Relaxed structures from a DFT study of Ta(NMe2)5 adsorbed on bare Co(0001)

They can include metastable forms and reference structures, such as a clean host or a free molecule. Learned potentials proposed many of the starting structures, and made any amorphous part.

A slab (C10Co112H30N5Ta, net moment 199.9 μB), relaxed in r2SCAN+rVV10 with the first 56 atoms held:
158
Lattice="13.0347 0 0 -6.5174 11.2884 0 0 0 30" pbc="T T F"
Co 3.724 0.537 5
Co 10.242 0.537 5
Co -0.466 1.344 5
Co 6.052 1.344 5
Co 1.862 2.15 5
Co 8.38 2.15 5
Co 4.19 2.957 5
Co 10.707 2.957 5
Co 0 3.763 5
Co 6.517 3.763 5
Co 2.328 4.569 5
Co 8.845 4.569 5
Co -1.862 5.375 5
Co 4.655 5.375 5
Co 0.466 6.182 5
Co 6.983 6.182 5
Co -3.724 6.988 5
Co 2.793 6.988 5
Co -1.397 7.794 5
Co 5.121 7.794 5
Co 0.931 8.601 5
Co 7.448 8.601 5
Co -3.259 9.407 5
Co 3.259 9.407 5
Co -0.931 10.213 5
Co 5.586 10.213 5
Co -5.121 11.02 5
Co 1.397 11.02 5
Co 5.121 0.269 7.001
Co 11.638 0.269 7.001
Co 0.931 1.075 7.001
Co 7.448 1.075 7.001
Co 3.259 1.881 7.001
Co 9.776 1.881 7.001
Co -0.931 2.688 7.001
Co 5.586 2.688 7.001
Co 1.397 3.494 7.001
Co 7.914 3.494 7.001
Co 3.724 4.3 7.001
Co 10.242 4.3 7.001
Co -0.466 5.107 7.001
Co 6.052 5.107 7.001
Co 1.862 5.913 7.001
Co 8.38 5.913 7.001
Co -2.328 6.719 7.001
Co 4.19 6.719 7.001
Co 0 7.526 7.001
Co 6.517 7.526 7.001
Co -4.19 8.332 7.001
Co 2.328 8.332 7.001
Co -1.862 9.138 7.001
Co 4.655 9.138 7.001
Co 0.466 9.945 7.001
Co 6.983 9.945 7.001
Co -3.724 10.751 7.001
Co 2.793 10.751 7.001
Co 3.733 0.547 9.059
Co 10.248 0.543 9.064
Co -0.458 1.349 9.058
Co 6.06 1.353 9.065
Co 1.87 2.158 9.061
Co 8.386 2.157 9.063
Co 4.198 2.965 9.065
Co 10.712 2.96 9.056
Co 0.006 3.776 9.072
Co 6.524 3.77 9.063
Co 2.337 4.577 9.062
Co 8.851 4.578 9.057
Co -1.847 5.38 9.066
Co 4.662 5.383 9.064
Co 0.47 6.185 9.075
Co 6.988 6.189 9.063
Co -3.721 7.001 9.068
Co 2.8 6.995 9.063
Co -1.386 7.803 9.054
Co 5.128 7.802 9.063
Co 0.94 8.609 9.062
Co 7.46 8.606 9.073
Co -3.257 9.41 9.069
Co 3.267 9.414 9.066
Co -0.923 10.224 9.058
Co 5.593 10.219 9.062
Co -5.116 11.028 9.059
Co 1.405 11.028 9.064
Co 5.126 0.276 10.988
Co 11.639 0.27 10.99
Co 0.936 1.079 10.988
Co 7.453 1.081 10.991
Co 3.267 1.889 10.991
Co 9.781 1.881 10.987
Co -0.928 2.675 10.972
Co 5.592 2.693 10.993
Co 1.408 3.49 10.981
Co 7.916 3.492 10.985
Co 3.729 4.304 10.991
Co 10.24 4.299 10.97
Co -0.455 5.106 11.034
Co 6.053 5.11 10.988
Co 1.876 5.919 10.989
Co 8.383 5.911 10.982
Co -2.322 6.724 10.965
Co 4.194 6.722 10.992
Co 0.007 7.537 10.982
Co 6.513 7.527 10.987
Co -4.19 8.342 11.032
Co 2.335 8.337 10.987
Co 4.659 9.142 10.992
Co -1.853 9.151 10.969
Co 0.474 9.956 10.986
Co 6.98 9.955 10.981
Co -3.719 10.771 10.973
Co 2.798 10.754 10.993
H -0.17 5.064 13.059
H -4.398 8.39 13.072
H 8.933 4.094 13.598
H -0.455 9.351 13.603
H -1.738 4.43 13.654
H -2.818 9.006 13.653
H 8.387 5.771 13.761
H 0.09 7.673 13.758
C -0.722 4.666 13.967
C -3.834 8.78 13.975
H -0.191 3.733 14.211
H -4.353 9.717 14.227
C 8.595 4.859 14.324
C -0.116 8.584 14.325
H 7.65 4.485 14.746
H 1.354 6.074 14.682
H 7.125 7.373 14.692
H 0.831 8.955 14.745
N -0.691 5.62 15.026
N -3.863 7.822 15.031
H 10.308 3.096 15.264
N 9.591 5.093 15.341
N -1.11 8.347 15.344
H -1.827 10.345 15.274
C 0.671 5.799 15.5
C 7.811 7.645 15.509
Ta -2.277 6.72 15.706
H 1.049 4.864 15.935
H 7.435 8.579 15.947
C 9.941 3.837 15.988
C -1.457 9.602 15.996
H 0.723 6.581 16.257
H 7.759 6.861 16.265
H 9.059 3.4 16.478
H -0.574 10.038 16.484
H 10.715 3.986 16.742
H -2.229 9.451 16.752
N -2.277 6.717 17.685
H 8.939 5.68 17.887
H -0.458 7.751 17.892
C -3.331 6.146 18.507
C -1.224 7.286 18.51
H -0.751 6.512 19.128
H -3.806 6.918 19.126
H -2.926 5.381 19.184
H -1.63 8.049 19.188

A slab (C10Co112H30N5Ta, net moment 199.9 μB), relaxed in r2SCAN+rVV10 with the first 56 atoms held:
158
Lattice="13.0347 0 0 -6.5174 11.2884 0 0 0 30" pbc="T T F"
Co 3.724 0.537 5
Co 10.242 0.537 5
Co -0.466 1.344 5
Co 6.052 1.344 5
Co 1.862 2.15 5
Co 8.38 2.15 5
Co 4.19 2.957 5
Co 10.707 2.957 5
Co 0 3.763 5
Co 6.517 3.763 5
Co 2.328 4.569 5
Co 8.845 4.569 5
Co -1.862 5.375 5
Co 4.655 5.375 5
Co 0.466 6.182 5
Co 6.983 6.182 5
Co -3.724 6.988 5
Co 2.793 6.988 5
Co -1.397 7.794 5
Co 5.121 7.794 5
Co 0.931 8.601 5
Co 7.448 8.601 5
Co -3.259 9.407 5
Co 3.259 9.407 5
Co -0.931 10.213 5
Co 5.586 10.213 5
Co -5.121 11.02 5
Co 1.397 11.02 5
Co 5.121 0.269 7.001
Co 11.638 0.269 7.001
Co 0.931 1.075 7.001
Co 7.448 1.075 7.001
Co 3.259 1.881 7.001
Co 9.776 1.881 7.001
Co -0.931 2.688 7.001
Co 5.586 2.688 7.001
Co 1.397 3.494 7.001
Co 7.914 3.494 7.001
Co 3.724 4.3 7.001
Co 10.242 4.3 7.001
Co -0.466 5.107 7.001
Co 6.052 5.107 7.001
Co 1.862 5.913 7.001
Co 8.38 5.913 7.001
Co -2.328 6.719 7.001
Co 4.19 6.719 7.001
Co 0 7.526 7.001
Co 6.517 7.526 7.001
Co -4.19 8.332 7.001
Co 2.328 8.332 7.001
Co -1.862 9.138 7.001
Co 4.655 9.138 7.001
Co 0.466 9.945 7.001
Co 6.983 9.945 7.001
Co -3.724 10.751 7.001
Co 2.793 10.751 7.001
Co 3.732 0.541 9.059
Co 10.25 0.547 9.059
Co -0.459 1.352 9.065
Co 6.058 1.351 9.061
Co 1.868 2.155 9.056
Co 8.387 2.158 9.065
Co 4.196 2.967 9.072
Co 10.714 2.965 9.065
Co 0.005 3.771 9.06
Co 6.527 3.769 9.061
Co 2.343 4.576 9.067
Co 8.853 4.576 9.064
Co -1.855 5.382 9.067
Co 4.658 5.376 9.066
Co 0.469 6.187 9.059
Co 6.991 6.19 9.064
Co -3.717 6.995 9.064
Co 2.797 7.004 9.066
Co -1.391 7.802 9.061
Co 5.133 7.801 9.056
Co 0.942 8.606 9.072
Co 7.456 8.607 9.068
Co -3.252 9.413 9.065
Co 3.262 9.411 9.068
Co -0.924 10.218 9.064
Co 5.596 10.224 9.058
Co -5.113 11.026 9.064
Co 1.401 11.028 9.058
Co 5.124 0.272 10.99
Co 11.644 0.275 10.99
Co 0.935 1.078 10.989
Co 7.455 1.079 10.988
Co 3.261 1.867 10.971
Co 9.782 1.891 10.991
Co -0.929 2.689 10.992
Co 5.598 2.682 10.984
Co 1.392 3.49 10.971
Co 7.921 3.498 10.991
Co 3.731 4.294 11.03
Co 10.246 4.305 10.993
Co -0.46 5.109 10.993
Co 6.066 5.108 10.98
Co 1.863 5.917 10.97
Co 8.389 5.916 10.988
Co -2.327 6.722 10.99
Co 4.196 6.723 10.966
Co -0.005 7.531 10.981
Co 6.52 7.532 10.997
Co -4.184 8.335 10.992
Co 2.329 8.348 11.029
Co -1.859 9.14 10.992
Co 4.67 9.152 10.967
Co 0.462 9.955 10.985
Co 6.992 9.952 10.991
Co -3.721 10.749 10.992
Co 2.801 10.772 10.972
H 4.021 3.906 13.044
H 2.151 8.707 13.063
H 6.062 7.508 13.539
H 3.844 8.472 13.605
H 2.358 4.16 13.662
H 0.174 5.109 13.668
H 5.639 5.803 13.766
H 0.605 6.814 13.848
C 2.865 8.822 13.937
C 3.347 3.808 13.952
H 3.308 2.723 14.134
H 2.907 9.909 14.104
C 5.955 6.703 14.296
C 0.305 5.926 14.405
H 5.845 3.818 14.724
H 6.962 6.537 14.707
H -0.687 6.104 14.845
H 0.406 8.797 14.83
N 3.876 4.541 15.054
N 2.397 8.098 15.072
H 5.44 9.142 15.162
H 0.851 3.503 15.3
N 5.002 7.069 15.314
N 1.288 5.579 15.403
C 5.107 3.938 15.532
C 1.185 8.7 15.601
Ta 3.153 6.324 15.74
H 4.909 2.937 15.938
C 5.384 8.34 15.913
C 0.929 4.318 16.035
H 1.394 9.71 15.978
H 5.563 4.546 16.313
H 0.777 8.103 16.416
H 6.377 8.262 16.377
H -0.048 4.402 16.53
H 4.669 8.645 16.679
H 1.669 4.028 16.783
N 3.203 6.331 17.718
H 5.301 6.308 17.868
H 1.117 6.358 17.976
C 4.422 6.297 18.51
C 2.028 6.372 18.572
H 4.457 5.395 19.134
H 4.475 7.166 19.18
H 2.025 7.28 19.19
H 2.008 5.509 19.251

A slab (C10Co112H30N5Ta, net moment 199.9 μB), relaxed in r2SCAN+rVV10 with the first 56 atoms held:
158
Lattice="13.0347 0 0 -6.5174 11.2884 0 0 0 30" pbc="T T F"
Co 3.724 0.537 5
Co 10.242 0.537 5
Co -0.466 1.344 5
Co 6.052 1.344 5
Co 1.862 2.15 5
Co 8.38 2.15 5
Co 4.19 2.957 5
Co 10.707 2.957 5
Co 0 3.763 5
Co 6.517 3.763 5
Co 2.328 4.569 5
Co 8.845 4.569 5
Co -1.862 5.375 5
Co 4.655 5.375 5
Co 0.466 6.182 5
Co 6.983 6.182 5
Co -3.724 6.988 5
Co 2.793 6.988 5
Co -1.397 7.794 5
Co 5.121 7.794 5
Co 0.931 8.601 5
Co 7.448 8.601 5
Co -3.259 9.407 5
Co 3.259 9.407 5
Co -0.931 10.213 5
Co 5.586 10.213 5
Co -5.121 11.02 5
Co 1.397 11.02 5
Co 5.121 0.269 7.001
Co 11.638 0.269 7.001
Co 0.931 1.075 7.001
Co 7.448 1.075 7.001
Co 3.259 1.881 7.001
Co 9.776 1.881 7.001
Co -0.931 2.688 7.001
Co 5.586 2.688 7.001
Co 1.397 3.494 7.001
Co 7.914 3.494 7.001
Co 3.724 4.3 7.001
Co 10.242 4.3 7.001
Co -0.466 5.107 7.001
Co 6.052 5.107 7.001
Co 1.862 5.913 7.001
Co 8.38 5.913 7.001
Co -2.328 6.719 7.001
Co 4.19 6.719 7.001
Co 0 7.526 7.001
Co 6.517 7.526 7.001
Co -4.19 8.332 7.001
Co 2.328 8.332 7.001
Co -1.862 9.138 7.001
Co 4.655 9.138 7.001
Co 0.466 9.945 7.001
Co 6.983 9.945 7.001
Co -3.724 10.751 7.001
Co 2.793 10.751 7.001
Co 3.731 0.544 9.051
Co 10.248 0.544 9.062
Co -0.462 1.353 9.056
Co 6.059 1.359 9.068
Co 1.869 2.159 9.053
Co 8.389 2.158 9.061
Co 4.202 2.965 9.073
Co 10.713 2.965 9.065
Co 0.007 3.772 9.064
Co 6.522 3.766 9.072
Co 2.335 4.578 9.062
Co 8.852 4.577 9.063
Co -1.856 5.382 9.064
Co 4.662 5.384 9.063
Co 0.473 6.189 9.063
Co 6.991 6.189 9.061
Co -3.717 6.995 9.065
Co 2.8 6.996 9.064
Co -1.388 7.799 9.062
Co 5.128 7.801 9.063
Co 0.939 8.607 9.065
Co 7.454 8.611 9.074
Co -3.251 9.41 9.059
Co 3.267 9.414 9.063
Co -0.922 10.219 9.058
Co 5.599 10.219 9.072
Co -5.118 11.022 9.067
Co 1.405 11.026 9.061
Co 5.132 0.267 10.968
Co 11.635 0.277 10.98
Co 0.931 1.084 10.965
Co 7.461 1.077 10.979
Co 3.253 1.879 10.972
Co 9.778 1.887 10.991
Co -0.931 2.692 10.986
Co 5.586 2.694 11.029
Co 1.403 3.503 10.982
Co 7.924 3.5 10.985
Co 3.726 4.313 10.988
Co 10.247 4.306 10.993
Co -0.462 5.112 10.988
Co 6.059 5.117 10.985
Co 1.864 5.923 10.991
Co 8.385 5.916 10.991
Co -2.32 6.72 10.992
Co 4.194 6.726 10.988
Co 0.006 7.528 10.99
Co 6.52 7.526 10.987
Co -4.181 8.329 10.989
Co 2.331 8.335 10.992
Co -1.859 9.137 10.979
Co 4.655 9.143 10.987
Co 0.473 9.949 10.987
Co 6.993 9.948 11.027
Co -3.711 10.761 10.972
Co 2.8 10.754 10.991
H 5.249 2.867 13.055
H -5.661 9.893 13.108
H 1.793 2.961 13.491
H -2.203 9.834 13.52
H 0.129 2.365 13.61
H -0.54 10.435 13.619
H 0.451 0.191 13.819
H 5.671 1.305 13.815
C 5.359 2.322 14.035
H 3.624 4.286 13.98
H -4.025 8.502 14.053
C -5.761 10.467 14.07
C 0.971 2.787 14.191
C -1.377 10.016 14.211
H 6.172 2.854 14.55
H 0.623 3.763 14.564
H -1.023 9.046 14.593
H 6.459 9.961 14.609
N 4.122 2.377 14.765
N -4.52 10.427 14.798
C 3.774 3.778 14.95
C -4.171 9.03 15.012
N 1.375 1.905 15.257
N -1.773 10.909 15.272
Ta 3.059 0.763 15.472
H 2.866 3.89 15.538
H 4.593 4.306 15.456
H 8.047 8.513 15.534
H 6.734 0.281 15.598
H -0.611 1.242 15.597
H -3.261 8.932 15.599
C 0.24 1.676 16.141
C -0.634 11.143 16.149
H -0.108 2.625 16.575
H -0.288 10.198 16.59
H 5.622 0.541 16.955
H 0.505 0.998 16.952
N 3.065 0.782 17.439
H 3.008 2.875 17.59
H -3.39 9.982 17.632
C 3.04 1.994 18.232
C -3.426 10.875 18.256
H 2.159 2.018 18.888
H 3.932 2.066 18.869
H -4.318 10.813 18.893
H -2.546 10.867 18.914

A slab (C10Co112H30N5Ta, net moment 200.1 μB), relaxed in r2SCAN+rVV10 with the first 56 atoms held:
158
Lattice="13.0347 0 0 -6.5174 11.2884 0 0 0 30" pbc="T T F"
Co 3.724 0.537 5
Co 10.242 0.537 5
Co -0.466 1.344 5
Co 6.052 1.344 5
Co 1.862 2.15 5
Co 8.38 2.15 5
Co 4.19 2.957 5
Co 10.707 2.957 5
Co 0 3.763 5
Co 6.517 3.763 5
Co 2.328 4.569 5
Co 8.845 4.569 5
Co -1.862 5.375 5
Co 4.655 5.375 5
Co 0.466 6.182 5
Co 6.983 6.182 5
Co -3.724 6.988 5
Co 2.793 6.988 5
Co -1.397 7.794 5
Co 5.121 7.794 5
Co 0.931 8.601 5
Co 7.448 8.601 5
Co -3.259 9.407 5
Co 3.259 9.407 5
Co -0.931 10.213 5
Co 5.586 10.213 5
Co -5.121 11.02 5
Co 1.397 11.02 5
Co 5.121 0.269 7.001
Co 11.638 0.269 7.001
Co 0.931 1.075 7.001
Co 7.448 1.075 7.001
Co 3.259 1.881 7.001
Co 9.776 1.881 7.001
Co -0.931 2.688 7.001
Co 5.586 2.688 7.001
Co 1.397 3.494 7.001
Co 7.914 3.494 7.001
Co 3.724 4.3 7.001
Co 10.242 4.3 7.001
Co -0.466 5.107 7.001
Co 6.052 5.107 7.001
Co 1.862 5.913 7.001
Co 8.38 5.913 7.001
Co -2.328 6.719 7.001
Co 4.19 6.719 7.001
Co 0 7.526 7.001
Co 6.517 7.526 7.001
Co -4.19 8.332 7.001
Co 2.328 8.332 7.001
Co -1.862 9.138 7.001
Co 4.655 9.138 7.001
Co 0.466 9.945 7.001
Co 6.983 9.945 7.001
Co -3.724 10.751 7.001
Co 2.793 10.751 7.001
Co 3.731 0.541 9.048
Co -1.86 5.383 9.046
Co 6.985 6.184 9.047
Co -1.386 7.801 9.046
Co 10.248 0.543 9.059
Co 6.059 1.348 9.065
Co -0.463 1.354 9.059
Co 1.871 2.16 9.057
Co 8.387 2.155 9.064
Co 4.199 2.964 9.063
Co 10.712 2.962 9.064
Co 0.007 3.768 9.062
Co 6.525 3.763 9.059
Co 2.334 4.576 9.064
Co 8.851 4.578 9.051
Co 4.657 5.38 9.058
Co 0.474 6.185 9.057
Co -3.725 7.019 9.095
Co 2.8 6.996 9.061
Co 5.136 7.803 9.054
Co 0.942 8.61 9.059
Co 7.494 8.602 9.138
Co -3.262 9.392 9.099
Co 3.267 9.414 9.063
Co -0.928 10.219 9.053
Co 5.603 10.214 9.06
Co -5.12 11.026 9.052
Co 1.404 11.027 9.062
Co 5.122 0.267 10.98
Co 11.634 0.28 10.977
Co 0.937 1.094 10.969
Co 7.453 1.079 10.991
Co 3.263 1.892 10.981
Co 9.779 1.886 10.993
Co -0.93 2.691 10.99
Co 5.591 2.686 10.991
Co 1.399 3.503 10.991
Co 7.918 3.49 10.989
Co 3.726 4.301 10.991
Co 10.242 4.309 10.977
Co -0.465 5.108 10.975
Co 6.052 5.093 10.967
Co 1.863 5.917 10.988
Co 8.387 5.906 10.965
Co -2.332 6.725 10.968
Co 4.186 6.717 10.979
Co 0.004 7.531 10.967
Co 6.512 7.504 10.98
Co 2.33 8.332 10.99
Co -1.859 9.136 10.986
Co 4.652 9.138 10.978
Co 0.473 9.949 10.981
Co 6.981 9.964 11.007
Co -3.713 10.768 10.956
Co 2.797 10.755 10.989
Co -4.143 8.337 11.388
H 6.766 9.664 13.003
H 6.59 7.436 13.2
H 4.898 0.066 13.347
H -1.357 5.169 13.277
N -4.568 8.437 13.444
H 0.231 9.769 13.425
H 7.983 6.367 13.468
H -4.804 10.56 13.489
H -0.697 6.734 13.736
C 7.551 7.327 13.747
C -5.368 9.645 13.668
H 9.398 4.565 13.957
C -1.266 5.883 14.114
H -3.103 11.031 14.228
C -2.02 10.931 14.283
N -1.603 9.549 14.432
C -0.155 9.454 14.407
N -2.59 6.28 14.564
H 0.182 8.438 14.6
H 7.242 9.666 14.68
H 7.271 7.314 14.815
C 9.636 5.116 14.879
H -0.693 5.395 14.912
Ta -2.854 8.168 15.046
H 4.874 0.26 15.112
H 0.282 10.12 15.163
H 8.697 5.392 15.358
H 10.178 4.429 15.542
H -4.207 10.884 16.015
N -4.241 8.801 16.336
N -1.61 7.803 16.627
H -1.667 5.707 16.775
C -4.519 10.156 16.763
H -5.594 10.304 16.936
H -1.413 9.877 16.977
H 8.685 6.819 17.053
C -1.279 6.571 17.306
H -0.191 6.449 17.413
C 8.423 7.838 17.353
H 7.34 7.854 17.532
C -1.191 8.921 17.454
H -0.109 8.886 17.651
H -3.998 10.392 17.703
H -1.699 6.551 18.325
H -4.101 8.038 18.305
H -1.692 8.91 18.434

A slab (C10Co112H30N5Ta, net moment 186.6 μB), relaxed in rev-vdW-DF2 with the first 56 atoms held:
158
Lattice="13.0856 0 0 -6.5428 11.3324 0 0 0 30.117" pbc="T T F"
Co 3.738 0.539 5.019
Co 10.282 0.539 5.019
Co -0.468 1.349 5.019
Co 6.076 1.349 5.019
Co 1.869 2.158 5.019
Co 8.413 2.158 5.019
Co 4.206 2.969 5.019
Co 10.749 2.969 5.019
Co 0 3.778 5.019
Co 6.542 3.778 5.019
Co 2.337 4.587 5.019
Co 8.879 4.587 5.019
Co -1.869 5.396 5.019
Co 4.673 5.396 5.019
Co 0.468 6.206 5.019
Co 7.01 6.206 5.019
Co -3.739 7.015 5.019
Co 2.804 7.015 5.019
Co -1.402 7.824 5.019
Co 5.141 7.824 5.019
Co 0.935 8.634 5.019
Co 7.477 8.634 5.019
Co -3.272 9.444 5.019
Co 3.272 9.444 5.019
Co -0.935 10.253 5.019
Co 5.608 10.253 5.019
Co -5.141 11.063 5.019
Co 1.402 11.063 5.019
Co 5.141 0.27 7.028
Co 11.683 0.27 7.028
Co 0.935 1.079 7.028
Co 7.477 1.079 7.028
Co 3.272 1.888 7.028
Co 9.814 1.888 7.028
Co -0.935 2.698 7.028
Co 5.608 2.698 7.028
Co 1.402 3.508 7.028
Co 7.945 3.508 7.028
Co 3.738 4.317 7.028
Co 10.282 4.317 7.028
Co -0.468 5.127 7.028
Co 6.076 5.127 7.028
Co 1.869 5.936 7.028
Co 8.413 5.936 7.028
Co -2.337 6.745 7.028
Co 4.206 6.745 7.028
Co 0 7.555 7.028
Co 6.542 7.555 7.028
Co -4.206 8.364 7.028
Co 2.337 8.364 7.028
Co -1.869 9.174 7.028
Co 4.673 9.174 7.028
Co 0.468 9.984 7.028
Co 7.01 9.984 7.028
Co -3.739 10.793 7.028
Co 2.804 10.793 7.028
Co 3.747 0.541 9.074
Co 10.289 0.54 9.077
Co -0.459 1.348 9.073
Co 6.083 1.351 9.078
Co 1.877 2.159 9.075
Co 8.419 2.159 9.075
Co 4.214 2.969 9.077
Co 10.756 2.967 9.071
Co 0.006 3.783 9.08
Co 6.55 3.779 9.076
Co 2.345 4.589 9.076
Co 8.887 4.589 9.07
Co -1.856 5.396 9.08
Co 4.681 5.398 9.077
Co 0.472 6.203 9.082
Co 7.016 6.207 9.075
Co -3.733 7.021 9.08
Co 2.811 7.016 9.078
Co -1.394 7.826 9.069
Co 5.148 7.826 9.078
Co 0.944 8.636 9.074
Co 7.488 8.634 9.081
Co -3.268 9.441 9.08
Co 3.279 9.445 9.079
Co -0.927 10.256 9.071
Co 5.614 10.253 9.076
Co -5.134 11.064 9.073
Co 1.41 11.064 9.076
Co 5.148 0.274 11.02
Co 11.688 0.27 11.023
Co 0.942 1.081 11.02
Co 7.485 1.082 11.022
Co 3.281 1.892 11.023
Co 9.821 1.888 11.019
Co -0.929 2.687 11.007
Co 5.615 2.701 11.024
Co 1.416 3.501 11.013
Co 7.949 3.505 11.014
Co 3.746 4.32 11.022
Co 10.282 4.313 11.006
Co 6.081 5.128 11.021
Co 1.883 5.94 11.02
Co 8.417 5.931 11.011
Co -2.329 6.748 11.005
Co 4.212 6.747 11.024
Co 0.008 7.563 11.01
Co 6.541 7.554 11.019
Co 2.343 8.368 11.021
Co -1.857 9.181 11.006
Co 4.679 9.175 11.023
Co 0.477 9.991 11.014
Co 7.009 9.992 11.011
Co -3.731 10.806 11.008
Co 2.811 10.795 11.024
Co -0.455 5.127 11.054
Co -4.206 8.367 11.054
H -0.209 5.157 13.087
H -4.48 8.328 13.087
H 9.202 3.856 13.757
H -1.678 4.408 13.813
H 8.503 5.492 13.822
H -0.11 7.984 13.832
H -3.013 9.071 13.82
H -0.812 9.619 13.768
C -0.67 4.761 14.057
C -4.022 8.717 14.06
H -0.028 3.897 14.323
H -4.663 9.581 14.329
C 8.771 4.624 14.44
C -0.381 8.851 14.451
H 1.311 6.389 14.569
H 7.08 7.089 14.558
H 7.839 4.182 14.851
H 0.549 9.294 14.864
N -0.674 5.782 15.062
N -4.021 7.691 15.06
C 0.697 6.101 15.447
C 7.692 7.372 15.439
H 10.59 3.051 15.546
N 9.705 4.992 15.483
N -1.316 8.48 15.492
H -2.201 10.42 15.56
Ta -2.349 6.735 15.788
H 1.181 5.216 15.902
H 7.207 8.256 15.897
C 10.124 3.8 16.217
H 7.659 6.543 16.156
H 0.726 6.928 16.167
C -1.736 9.669 16.229
H 9.251 3.311 16.692
H -0.864 10.156 16.707
H -2.235 4.053 17.001
H -2.463 9.413 17.012
N -2.353 6.731 17.778
H 8.818 5.859 17.968
H -0.44 7.603 17.98
C -3.462 6.258 18.595
C -1.248 7.2 18.602
H -0.838 6.378 19.219
H -3.874 7.077 19.215
H -3.131 5.455 19.282
H -1.582 7.999 19.292

A slab (C10Co112H30N5Ta, net moment 188.7 μB), relaxed in vdW-DF2 with the first 56 atoms held:
158
Lattice="13.4975 0 0 -6.7487 11.6892 0 0 0 31.065" pbc="T T F"
Co 3.856 0.556 5.177
Co 10.606 0.556 5.177
Co -0.483 1.392 5.177
Co 6.267 1.392 5.177
Co 1.928 2.226 5.177
Co 8.678 2.226 5.177
Co 4.339 3.062 5.177
Co 11.087 3.062 5.177
Co 0 3.897 5.177
Co 6.748 3.897 5.177
Co 2.411 4.731 5.177
Co 9.159 4.731 5.177
Co -1.928 5.566 5.177
Co 4.82 5.566 5.177
Co 0.482 6.402 5.177
Co 7.231 6.402 5.177
Co -3.856 7.236 5.177
Co 2.892 7.236 5.177
Co -1.447 8.071 5.177
Co 5.303 8.071 5.177
Co 0.964 8.906 5.177
Co 7.712 8.906 5.177
Co -3.375 9.741 5.177
Co 3.375 9.741 5.177
Co -0.964 10.576 5.177
Co 5.784 10.576 5.177
Co -5.303 11.411 5.177
Co 1.447 11.411 5.177
Co 5.303 0.279 7.249
Co 12.051 0.279 7.249
Co 0.964 1.113 7.249
Co 7.712 1.113 7.249
Co 3.375 1.948 7.249
Co 10.123 1.948 7.249
Co -0.964 2.783 7.249
Co 5.784 2.783 7.249
Co 1.447 3.618 7.249
Co 8.195 3.618 7.249
Co 3.856 4.453 7.249
Co 10.606 4.453 7.249
Co -0.483 5.288 7.249
Co 6.267 5.288 7.249
Co 1.928 6.123 7.249
Co 8.677 6.123 7.249
Co -2.411 6.957 7.249
Co 4.339 6.957 7.249
Co 0 7.793 7.249
Co 6.748 7.793 7.249
Co -4.339 8.628 7.249
Co 2.411 8.628 7.249
Co -1.928 9.462 7.249
Co 4.82 9.462 7.249
Co 0.483 10.298 7.249
Co 7.231 10.298 7.249
Co -3.856 11.133 7.249
Co 2.892 11.133 7.249
Co 3.868 0.559 9.363
Co 10.615 0.557 9.366
Co -0.471 1.391 9.362
Co 6.278 1.394 9.367
Co 1.939 2.227 9.364
Co 8.687 2.227 9.365
Co 4.35 3.063 9.366
Co 11.097 3.061 9.361
Co 0.01 3.899 9.366
Co 6.759 3.898 9.366
Co 2.422 4.733 9.364
Co 9.169 4.733 9.361
Co -1.914 5.566 9.366
Co 4.831 5.568 9.366
Co 0.492 6.4 9.368
Co 7.24 6.403 9.365
Co -3.848 7.24 9.366
Co 2.903 7.238 9.366
Co -1.435 8.072 9.358
Co 5.312 8.072 9.366
Co 0.976 8.908 9.364
Co 7.725 8.906 9.368
Co -3.367 9.74 9.365
Co 3.385 9.742 9.367
Co -0.953 10.579 9.361
Co 5.794 10.576 9.365
Co -5.293 11.412 9.362
Co 1.457 11.413 9.366
Co 5.313 0.282 11.365
Co 12.059 0.279 11.366
Co 0.974 1.115 11.364
Co 7.723 1.117 11.367
Co 10.133 1.949 11.365
Co 3.387 1.951 11.366
Co -0.955 2.775 11.353
Co 5.795 2.786 11.367
Co 1.461 3.614 11.358
Co 8.203 3.618 11.364
Co 3.867 4.455 11.366
Co 10.61 4.452 11.354
Co -0.467 5.287 11.379
Co 6.276 5.29 11.366
Co 1.944 6.127 11.364
Co 8.686 6.121 11.359
Co -2.4 6.96 11.351
Co 4.348 6.96 11.367
Co 0.01 7.799 11.357
Co 6.753 7.793 11.364
Co -4.334 8.632 11.379
Co 2.419 8.631 11.366
Co -1.915 9.468 11.35
Co 4.829 9.464 11.367
Co 0.493 10.303 11.363
Co 7.235 10.304 11.359
Co -3.846 11.143 11.354
Co 2.901 11.135 11.368
H -0.206 5.194 13.789
H -4.453 8.755 13.822
H -1.746 4.609 14.448
H -2.892 9.333 14.434
H -0.514 9.784 14.445
H 9.387 4.177 14.477
H 8.831 5.856 14.538
H 0.039 8.105 14.496
C -0.722 4.857 14.716
C -3.91 9.094 14.732
H -0.202 3.939 15.031
C 9.033 4.977 15.149
C -0.153 8.983 15.111
H -4.414 10.018 15.055
H 1.368 6.372 15.296
H 7.509 7.586 15.367
H 0.803 9.332 15.533
H 8.085 4.626 15.585
N -0.671 5.892 15.746
N -3.94 8.067 15.771
H 10.759 3.264 16.241
N 10.027 5.277 16.188
C 0.731 6.107 16.154
C 8.164 7.854 16.209
N -1.133 8.685 16.164
H -1.865 10.698 16.221
Ta -2.299 6.981 16.473
H 1.142 5.186 16.59
H 7.764 8.778 16.65
C 10.364 4.035 16.918
H 0.809 6.904 16.892
C -1.46 9.929 16.894
H 8.102 7.061 16.952
H 9.468 3.619 17.399
H -0.557 10.347 17.361
H -2.385 4.226 17.688
H -2.197 9.74 17.675
N -2.279 6.983 18.496
H 9.253 6.221 18.738
H -0.309 7.747 18.696
C -3.411 6.568 19.346
C -1.129 7.399 19.322
H -0.77 6.564 19.937
H -3.113 5.753 20.019
H -3.758 7.405 19.968
H -1.414 8.216 20
